Relaxed surfaces of ScTi2N3 (P-3m1)

Miller indices refer to the conventional cell with roughly a = 3.0 Å, c = 7.5 Å. A slab's termination, or an adsorbate's site, needn't be the most stable one. Unless it was free, the lattice is the bulk crystal's, which may come from another functional.

A (01-12) slab (15 N, 5 Sc and 10 Ti atoms), relaxed in r2SCAN:
30
Lattice="3.0502 0 0 0 9.1418 0 0 0 23.6189" pbc="T T F"
N 1.525 1.618 7.453
N 1.525 4.57 7.485
N 1.525 7.534 7.501
Sc 0 9.122 7.473
Ti 0 3.109 7.626
Ti 0 6.046 7.675
N 0 3.104 9.593
N 0 9.064 9.644
Sc 1.525 1.48 9.67
Ti 1.525 4.641 9.656
N 0 6.1 9.661
Ti 1.525 7.571 9.677
Ti 0 6.14 11.738
N 1.525 1.463 11.834
Sc 0 3.053 11.809
N 1.525 4.643 11.785
N 1.525 7.624 11.809
Ti 0 9.108 11.881
Sc 1.525 4.627 13.949
Ti 1.525 7.678 13.942
N 0 0.006 13.958
Ti 1.525 1.465 13.963
N 0 3.002 14.026
N 0 6.184 13.975
Ti 0 0.06 15.943
Ti 0 2.997 15.993
N 1.525 1.536 16.134
Sc 0 6.126 16.146
N 1.525 7.714 16.118
N 1.525 4.488 16.166
